Relaxed structures from a DFT study of these cases:
- Ge on Si's site in CoSi (P213)
- Ge on Co's site in CoSi (P213)

They can include metastable forms and reference structures, such as a clean host or a free molecule. Learned potentials proposed many of the starting structures, and made any amorphous part.

A periodic cell (Co107GeSi108), relaxed in r2SCAN:
216
Lattice="13.1487 0 0 0 13.1487 0 0 0 13.1487" pbc="T T T"
Co 5.06 0.644 0.618
Co 9.387 0.651 0.623
Co 5.029 5.031 0.641
Co 9.411 5.019 0.636
Co 0.618 5.06 0.644
Co 5.027 9.404 0.637
Co 9.402 9.403 0.64
Ge 0.683 0.683 0.683
Si 5.907 2.892 0.682
Si 10.278 2.877 0.663
Si 1.609 3.083 0.684
Si 1.509 7.264 0.686
Si 5.898 7.261 0.685
Si 10.272 7.259 0.684
Co 0.623 9.387 0.651
Si 1.548 11.47 0.698
Si 5.898 11.633 0.681
Si 10.248 11.637 0.676
Si 7.264 0.686 1.509
Si 11.47 0.698 1.548
Co 12.597 2.735 1.537
Co 8.133 2.835 1.55
Co 3.762 2.862 1.546
Si 2.897 5.106 1.534
Si 7.266 5.072 1.506
Si 11.636 5.075 1.503
Si 2.895 9.426 1.512
Si 7.26 9.447 1.506
Si 11.634 9.453 1.514
Co 3.747 11.591 1.549
Co 12.527 11.676 1.513
Si 3.083 0.684 1.609
Co 3.751 7.223 1.552
Co 8.13 7.214 1.551
Co 12.505 7.217 1.555
Co 8.118 11.596 1.552
Co 1.537 12.597 2.735
Co 5.941 3.749 2.835
Co 10.335 3.734 2.811
Co 1.55 8.133 2.835
Co 5.936 8.127 2.833
Co 10.317 8.124 2.833
Co 5.931 12.513 2.828
Si 5.106 1.534 2.897
Si 9.426 1.512 2.895
Co 1.546 3.762 2.862
Si 0.682 5.907 2.892
Si 5.078 5.898 2.883
Si 9.451 5.886 2.874
Si 0.663 10.278 2.877
Si 5.071 10.271 2.878
Si 9.441 10.262 2.877
Co 10.285 12.483 2.852
Si 0.684 1.609 3.083
Co 11.591 1.549 3.747
Si 3.71 3.71 3.71
Si 8.083 3.703 3.699
Si 12.449 3.719 3.705
Co 2.835 5.941 3.749
Co 7.218 5.934 3.745
Co 11.594 5.934 3.739
Si 3.699 8.083 3.703
Si 8.08 8.078 3.699
Si 12.459 8.082 3.701
Co 2.811 10.335 3.734
Co 7.209 10.314 3.745
Co 11.6 10.325 3.729
Si 3.705 12.449 3.719
Si 8.069 12.457 3.707
Si 12.454 12.471 3.701
Co 2.862 1.546 3.762
Co 7.223 1.552 3.751
Co 5.031 0.641 5.029
Co 9.404 0.637 5.027
Co 0.641 5.029 5.031
Co 5.027 5.027 5.027
Co 9.408 5.02 5.019
Co 0.636 9.411 5.019
Co 5.019 9.408 5.02
Co 9.405 9.403 5.022
Co 0.644 0.618 5.06
Si 1.534 2.897 5.106
Si 5.898 2.883 5.078
Si 10.271 2.878 5.071
Si 1.506 7.266 5.072
Si 5.892 7.262 5.07
Si 10.27 7.258 5.068
Si 1.503 11.636 5.075
Si 5.89 11.64 5.073
Si 10.265 11.633 5.075
Si 2.892 0.682 5.907
Si 7.261 0.685 5.898
Si 11.633 0.681 5.898
Co 3.749 2.835 5.941
Co 8.127 2.833 5.936
Co 12.513 2.828 5.931
Si 2.883 5.078 5.898
Si 7.262 5.07 5.892
Si 11.64 5.073 5.89
Co 3.745 7.218 5.934
Co 8.127 7.214 5.934
Co 12.508 7.217 5.931
Si 7.259 9.448 5.89
Si 11.638 9.449 5.885
Si 2.874 9.451 5.886
Co 3.739 11.594 5.934
Co 8.121 11.595 5.938
Co 12.504 11.593 5.929
Co 5.934 3.745 7.218
Co 10.314 3.745 7.209
Co 1.552 3.751 7.223
Co 1.551 8.13 7.214
Co 5.934 8.127 7.214
Co 10.316 8.126 7.211
Co 1.555 12.505 7.217
Co 5.931 12.508 7.217
Co 10.311 12.505 7.214
Si 0.686 1.509 7.264
Si 5.072 1.506 7.266
Si 9.447 1.506 7.26
Si 0.685 5.898 7.261
Si 5.07 5.892 7.262
Si 9.448 5.89 7.259
Si 0.684 10.272 7.259
Si 5.068 10.27 7.258
Si 9.445 10.267 7.257
Co 2.835 1.55 8.133
Co 7.214 1.551 8.13
Co 11.596 1.552 8.118
Si 3.703 3.699 8.083
Si 8.078 3.699 8.08
Si 12.457 3.707 8.069
Co 2.833 5.936 8.127
Co 7.214 5.934 8.127
Co 11.595 5.938 8.121
Si 3.699 8.08 8.078
Si 8.079 8.079 8.079
Si 12.461 8.081 8.076
Co 2.833 10.317 8.124
Co 7.211 10.316 8.126
Co 11.594 10.315 8.12
Si 3.701 12.459 8.082
Si 8.076 12.461 8.081
Si 12.458 12.457 8.07
Co 0.651 0.623 9.387
Co 5.019 0.636 9.411
Co 9.403 0.64 9.402
Si 1.512 2.895 9.426
Si 10.262 2.877 9.441
Co 0.637 5.027 9.404
Co 5.02 5.019 9.408
Co 9.403 5.022 9.405
Si 1.506 7.26 9.447
Si 5.89 7.259 9.448
Si 10.267 7.257 9.445
Co 0.64 9.402 9.403
Co 5.022 9.405 9.403
Co 9.403 9.403 9.403
Si 5.885 11.638 9.449
Si 10.261 11.636 9.439
Si 5.886 2.874 9.451
Si 1.514 11.634 9.453
Si 11.637 0.676 10.248
Si 2.877 0.663 10.278
Si 7.259 0.684 10.272
Co 3.734 2.811 10.335
Co 8.124 2.833 10.317
Co 12.483 2.852 10.285
Si 2.878 5.071 10.271
Si 7.258 5.068 10.27
Si 11.633 5.075 10.265
Co 3.745 7.209 10.314
Co 8.126 7.211 10.316
Co 12.505 7.214 10.311
Si 2.877 9.441 10.262
Si 7.257 9.445 10.267
Si 11.636 9.439 10.261
Co 3.729 11.6 10.325
Co 8.12 11.594 10.315
Co 12.515 11.58 10.3
Si 0.698 1.548 11.47
Si 5.075 1.503 11.636
Si 9.453 1.514 11.634
Co 1.549 3.747 11.591
Co 5.934 3.739 11.594
Co 10.325 3.729 11.6
Si 0.681 5.898 11.633
Si 5.073 5.89 11.64
Si 9.449 5.885 11.638
Co 1.552 8.118 11.596
Co 5.938 8.121 11.595
Co 10.315 8.12 11.594
Si 0.676 10.248 11.637
Si 5.075 10.265 11.633
Si 9.439 10.261 11.636
Co 5.929 12.504 11.593
Co 10.3 12.515 11.58
Co 1.513 12.527 11.676
Si 3.719 3.705 12.449
Si 12.399 12.399 12.399
Co 11.676 1.513 12.527
Co 7.217 1.555 12.505
Si 8.082 3.701 12.459
Si 12.471 3.701 12.454
Co 2.828 5.931 12.513
Co 7.217 5.931 12.508
Co 11.593 5.929 12.504
Si 3.707 8.069 12.457
Si 8.081 8.076 12.461
Si 12.457 8.07 12.458
Co 2.852 10.285 12.483
Co 7.214 10.311 12.505
Co 11.58 10.3 12.515
Si 3.701 12.454 12.471
Si 8.07 12.458 12.457
Co 2.735 1.537 12.597

A periodic cell (Co108GeSi107), relaxed in r2SCAN:
216
Lattice="13.1487 0 0 0 13.1487 0 0 0 13.1487" pbc="T T T"
Co 0.635 0.635 0.635
Co 5.024 0.631 0.632
Co 9.404 0.637 0.637
Co 0.632 5.024 0.631
Co 5.019 5.023 0.641
Co 9.405 5.022 0.637
Co 0.637 9.404 0.637
Co 5.021 9.404 0.638
Co 9.404 9.404 0.638
Si 1.5 2.874 0.677
Si 5.892 2.877 0.682
Si 10.272 2.877 0.684
Si 1.503 7.262 0.683
Si 5.889 7.261 0.685
Si 10.272 7.261 0.685
Si 1.504 11.641 0.684
Si 5.89 11.639 0.684
Si 10.272 11.642 0.685
Si 2.874 0.677 1.5
Si 7.262 0.683 1.503
Si 11.641 0.684 1.504
Co 3.745 2.812 1.519
Co 12.506 2.827 1.548
Si 2.862 5.076 1.488
Si 7.265 5.072 1.503
Si 11.641 5.069 1.505
Si 2.877 9.452 1.505
Si 7.261 9.452 1.505
Si 11.642 9.451 1.505
Co 8.132 2.826 1.551
Co 3.744 7.213 1.554
Co 8.129 7.215 1.553
Co 12.509 7.213 1.552
Co 3.745 11.593 1.552
Co 8.129 11.595 1.553
Co 12.509 11.594 1.552
Co 1.519 3.745 2.812
Co 5.966 3.747 2.819
Co 10.319 3.745 2.83
Co 1.551 8.132 2.826
Co 5.94 8.132 2.83
Co 10.32 8.128 2.83
Co 1.548 12.506 2.827
Co 5.94 12.504 2.828
Co 10.318 12.51 2.829
Si 0.677 1.5 2.874
Si 5.076 1.488 2.862
Si 9.452 1.505 2.877
Si 0.682 5.892 2.877
Si 5.085 5.906 2.876
Si 9.453 5.89 2.877
Si 0.684 10.272 2.877
Si 5.069 10.272 2.877
Si 9.452 10.272 2.877
Co 2.812 1.519 3.745
Co 7.213 1.554 3.744
Co 11.593 1.552 3.745
Ge 3.694 3.694 3.694
Si 8.087 3.697 3.699
Si 12.459 3.697 3.698
Co 7.22 5.941 3.747
Co 11.596 5.937 3.746
Co 2.819 5.966 3.747
Si 3.699 8.087 3.697
Si 8.083 8.083 3.698
Si 12.463 8.081 3.697
Co 2.83 10.319 3.745
Co 7.214 10.319 3.746
Co 11.594 10.319 3.745
Si 3.698 12.459 3.697
Si 8.082 12.463 3.697
Si 12.46 12.461 3.697
Co 0.631 0.632 5.024
Co 5.023 0.641 5.019
Co 9.404 0.638 5.021
Co 0.641 5.019 5.023
Co 5.038 5.038 5.038
Co 9.406 5.022 5.023
Co 0.637 9.405 5.022
Co 5.023 9.406 5.022
Co 9.405 9.405 5.022
Si 1.488 2.862 5.076
Si 5.906 2.876 5.085
Si 10.272 2.877 5.069
Si 1.503 7.265 5.072
Si 5.893 7.264 5.072
Si 10.273 7.261 5.069
Si 1.505 11.641 5.069
Si 5.89 11.644 5.069
Si 10.271 11.643 5.069
Si 2.877 0.682 5.892
Si 7.261 0.685 5.889
Si 11.639 0.684 5.89
Co 8.132 2.83 5.94
Co 12.504 2.828 5.94
Si 2.876 5.085 5.906
Si 7.264 5.072 5.893
Si 11.644 5.069 5.89
Co 3.747 7.22 5.941
Co 8.131 7.215 5.938
Co 12.511 7.213 5.937
Si 2.877 9.453 5.89
Si 7.261 9.453 5.89
Si 11.642 9.452 5.889
Co 3.746 11.596 5.937
Co 8.128 11.596 5.937
Co 12.509 11.595 5.937
Co 3.747 2.819 5.966
Co 1.554 3.744 7.213
Co 5.941 3.747 7.22
Co 10.319 3.746 7.214
Co 1.553 8.129 7.215
Co 5.938 8.131 7.215
Co 10.32 8.129 7.213
Co 1.552 12.509 7.213
Co 5.937 12.511 7.213
Co 10.318 12.51 7.214
Si 0.683 1.503 7.262
Si 5.072 1.503 7.265
Si 9.452 1.505 7.261
Si 0.685 5.889 7.261
Si 5.072 5.893 7.264
Si 9.453 5.89 7.261
Si 0.685 10.272 7.261
Si 5.069 10.273 7.261
Si 9.452 10.272 7.261
Co 2.826 1.551 8.132
Co 7.215 1.553 8.129
Co 11.595 1.553 8.129
Si 3.697 3.699 8.087
Si 8.083 3.698 8.083
Si 12.463 3.697 8.082
Co 2.83 5.94 8.132
Co 7.215 5.938 8.131
Co 11.596 5.937 8.128
Si 3.698 8.083 8.083
Si 8.082 8.082 8.082
Si 12.463 8.081 8.081
Co 2.83 10.32 8.128
Co 7.213 10.32 8.129
Co 11.595 10.319 8.128
Si 3.697 12.463 8.081
Si 8.081 12.463 8.081
Si 12.462 12.462 8.081
Co 0.637 0.637 9.404
Co 5.022 0.637 9.405
Co 9.404 0.638 9.404
Co 0.638 5.021 9.404
Co 5.022 5.023 9.406
Co 9.405 5.022 9.405
Co 0.638 9.404 9.404
Co 5.022 9.405 9.405
Co 9.404 9.404 9.404
Si 1.505 2.877 9.452
Si 5.89 2.877 9.453
Si 10.272 2.877 9.452
Si 1.505 7.261 9.452
Si 5.89 7.261 9.453
Si 10.272 7.261 9.452
Si 1.505 11.642 9.451
Si 5.889 11.642 9.452
Si 10.272 11.642 9.451
Si 2.877 0.684 10.272
Si 7.261 0.685 10.272
Si 11.642 0.685 10.272
Co 3.745 2.83 10.319
Co 8.128 2.83 10.32
Co 12.51 2.829 10.318
Si 2.877 5.069 10.272
Si 7.261 5.069 10.273
Si 11.643 5.069 10.271
Co 3.746 7.214 10.319
Co 8.129 7.213 10.32
Co 12.51 7.214 10.318
Si 2.877 9.452 10.272
Si 7.261 9.452 10.272
Si 11.642 9.451 10.272
Co 3.745 11.594 10.319
Co 8.128 11.595 10.319
Co 12.51 11.595 10.319
Si 0.684 1.504 11.641
Si 5.069 1.505 11.641
Si 9.451 1.505 11.642
Co 1.552 3.745 11.593
Co 5.937 3.746 11.596
Co 10.319 3.745 11.594
Si 0.684 5.89 11.639
Si 5.069 5.89 11.644
Si 9.452 5.889 11.642
Co 1.553 8.129 11.595
Co 5.937 8.128 11.596
Co 10.319 8.128 11.595
Si 0.685 10.272 11.642
Si 5.069 10.271 11.643
Si 9.451 10.272 11.642
Co 1.552 12.509 11.594
Co 5.937 12.509 11.595
Co 10.319 12.51 11.595
Co 2.827 1.548 12.506
Co 7.213 1.552 12.509
Co 11.594 1.552 12.509
Si 3.697 3.698 12.459
Si 8.081 3.697 12.463
Si 12.461 3.697 12.46
Co 2.828 5.94 12.504
Co 7.213 5.937 12.511
Co 11.595 5.937 12.509
Si 3.697 8.082 12.463
Si 8.081 8.081 12.463
Si 12.462 8.081 12.462
Co 2.829 10.318 12.51
Co 7.214 10.318 12.51
Co 11.595 10.319 12.51
Si 3.697 12.46 12.461
Si 8.081 12.462 12.462
Si 12.462 12.462 12.462
